Relaxed point defects in F3InMg (Pm-3m)

Each is one defect in a periodic cell, named by the atoms that it adds and removes. Nearby atoms may have rearranged, and its site needn't be the most stable one. Unless it was free, the lattice is the bulk crystal's, which may come from another functional.

One interstitial H atom (F36HIn12Mg12, charge +1), loosely relaxed in r2SCAN+rVV10:
61
Lattice="4.0533 8.1066 4.0533 4.0533 4.0533 -8.1066 -4.0533 8.1066 -4.0533" pbc="T T T"
Mg 2.001 10.147 -10.122
F 2 12.158 -10.122
F 1.998 10.112 -8.102
In -0.015 12.131 -8.069
F 1.878 14.368 -8.106
In 0.054 8.107 -8.038
F 1.881 16.212 -6.26
F 1.902 8.107 -6.166
Mg 2.042 6.098 -6.068
Mg -2.046 10.137 -6.082
F -0.023 10.146 -6.091
Mg 2.044 10.116 -6.063
F 1.961 12.149 -6.071
F 6.066 12.159 -6.08
F 4.027 14.182 -6.087
Mg 6.06 14.177 -6.074
F 6.055 16.212 -6.086
F 4.025 18.241 -6.091
F 4.059 6.136 -6.027
F 4.058 10.076 -6.026
Mg 2.039 14.128 -6.025
F 5.925 8.104 -5.891
F 1.921 6.015 -4.063
In 0.047 8.078 -4.083
H 3.072 8.124 -4.127
F 5.933 9.954 -4.054
F -2.061 10.135 -4.06
F 1.909 10.22 -4.057
In 0.036 12.087 -4.08
F 6.057 14.197 -4.052
In 0.043 4.114 -4.036
In 4.718 8.105 -4.029
In 4.043 12.185 -4.02
F 1.981 14.17 -4.048
Mg 2.041 6.098 -2.054
F 4.065 6.165 -2.126
F 4.061 10.045 -2.112
Mg -2.033 10.083 -2.08
Mg 2.037 10.105 -2.059
F 6.049 12.17 -2.052
F 2.011 4.061 -2.047
F -0.023 6.071 -2.019
F 1.925 8.106 -1.954
F -0.034 10.158 -2.01
Mg 6.09 10.191 -1.974
F 1.985 12.154 -2.02
F -0.035 14.192 -1.998
Mg 2.003 14.198 -2.034
F 4.029 14.185 -2.048
F 1.986 16.216 -2.007
In 0.044 8.075 -0.068
In 0.022 0.036 -0.029
In -0.035 4.072 -0.042
F 1.985 6.107 -0.018
In 4.032 8.133 0.018
F 1.989 10.128 -0.008
F 6.049 10.136 0.003
In 0.255 12.15 -0.008
F 1.998 14.165 0.002
Mg 2.022 6.12 1.966
F 4.033 10.117 2.041

One interstitial H atom (F36HIn12Mg12, charge -1), loosely relaxed in r2SCAN+rVV10:
61
Lattice="4.0533 8.1066 4.0533 4.0533 4.0533 -8.1066 -4.0533 8.1066 -4.0533" pbc="T T T"
F 0 10.18 -10.14
Mg 1.971 14.249 -10.146
F 2.023 10.136 -8.117
In -0.004 12.134 -8.125
F 2.002 14.232 -8.136
In 4.066 8.094 -8
F 3.972 5.574 -6.097
Mg 2 6.018 -6.096
H 4.49 7.664 -6.091
F -1.979 8.12 -6.11
F 2.01 8.083 -6.097
Mg -2.023 10.139 -6.089
F 0.001 10.108 -6.091
Mg 2.014 10.137 -6.099
F 4.068 10.149 -6.086
F 2.067 12.162 -6.096
F 0.008 14.163 -6.06
Mg 2.024 14.189 -6.101
F 4.056 14.17 -6.08
F 6.015 16.208 -6.132
F 2.095 16.208 -6.045
In 4.055 8.098 -4.176
F -2.011 6.091 -4.071
F 2.057 6.064 -4.082
F 2.027 10.137 -4.076
F 6.081 10.105 -4.087
F -2.062 10.161 -4.052
In 4.05 12.139 -4.108
In 0.023 12.175 -4.067
F 2.066 14.196 -4.069
F 6.088 14.16 -4.06
In 4.061 16.212 -4.075
F 2.026 18.226 -4.069
In -4.032 8.088 -4.045
In 0 8.1 -4.025
F 2.054 4.045 -2.07
F 0.013 6.145 -2.096
Mg 2.035 10.113 -2.052
Mg 6.058 10.102 -2.055
F -1.527 12.246 -2.066
F 0.062 14.282 -2.089
Mg -2.004 6.059 -2.036
Mg 2.037 6.066 -2.046
F -1.968 8.098 -2.047
F 1.949 8.093 -1.971
F 0.007 10.085 -2.037
F 4.037 10.185 -1.953
F 5.97 12.097 -2.034
F 1.995 12.16 -2.035
Mg 2.053 14.199 -2.043
F 4.053 14.169 -2.041
In 0.003 8.11 -0.067
F 2.034 6.054 -0.01
In 4.057 8.111 -0.044
F 2.014 10.132 -0.014
In 4.059 12.118 0.011
In 0.03 12.153 -0.026
Mg 2.085 6.106 2.001
F 2.013 8.112 2.004
Mg 2.034 10.137 2.018
F 4.057 10.085 1.963

One interstitial H atom (F36HIn12Mg12, atomic moments summing to 0.7 μB), loosely relaxed in r2SCAN+rVV10:
61
Lattice="4.0533 8.1066 4.0533 4.0533 4.0533 -8.1066 -4.0533 8.1066 -4.0533" pbc="T T T"
F 2.006 12.166 -10.135
In 0.042 8.112 -8.089
F 2.007 10.141 -8.119
In 0.022 12.147 -8.103
F 1.986 14.189 -8.114
F 1.931 8.104 -6.269
F -0.003 6.09 -6.082
Mg 2.03 6.069 -6.093
F 6.047 8.101 -6.082
Mg -2.026 10.125 -6.073
F -0.005 10.121 -6.078
Mg 2.03 10.142 -6.093
F 1.976 12.171 -6.092
F 6.059 12.155 -6.093
Mg 2.035 14.179 -6.072
F 4.047 14.192 -6.085
F 1.974 16.215 -6.094
F 6.064 16.219 -6.073
F 4.049 18.241 -6.097
F 4.043 6.153 -6.011
F 4.041 10.054 -6
F 1.932 5.897 -4.058
In -4.008 8.099 -4.074
In 0.174 8.102 -4.056
H 2.509 8.105 -4.051
In 4.342 8.107 -4.064
F -2.048 10.134 -4.053
F 6.049 10.139 -4.06
F 1.929 10.315 -4.058
F 1.992 14.174 -4.056
F 6.068 14.17 -4.065
In 0.043 4.081 -4.04
In 0.04 12.133 -4.049
In 4.073 12.176 -4.049
F 4.039 6.166 -2.119
F 4.042 10.051 -2.116
F 6.054 12.15 -2.054
F 2.007 4.043 -2.025
Mg -2.024 6.096 -2.032
F -0.003 6.081 -2.049
Mg 2.032 6.074 -2.018
Mg -2.016 10.115 -2.049
F -0.001 10.132 -2.034
Mg 2.034 10.139 -2.024
Mg 6.088 10.144 -2.018
F 1.999 12.17 -2.019
F -0.004 14.205 -2.004
Mg 2.033 14.196 -2.026
F 2.004 16.213 -2.022
F 1.935 8.108 -1.843
In 0.01 4.052 -0.017
F 1.99 6.075 0.007
In 0.043 8.116 -0.031
In 4.073 8.112 0.012
F 1.992 10.139 0.006
F 6.052 10.142 -0.002
In 0.083 12.166 0.002
F 2.009 14.183 -0.001
Mg 2.034 6.086 2.011
Mg 2.025 10.131 2.026
F 4.047 10.118 2.032
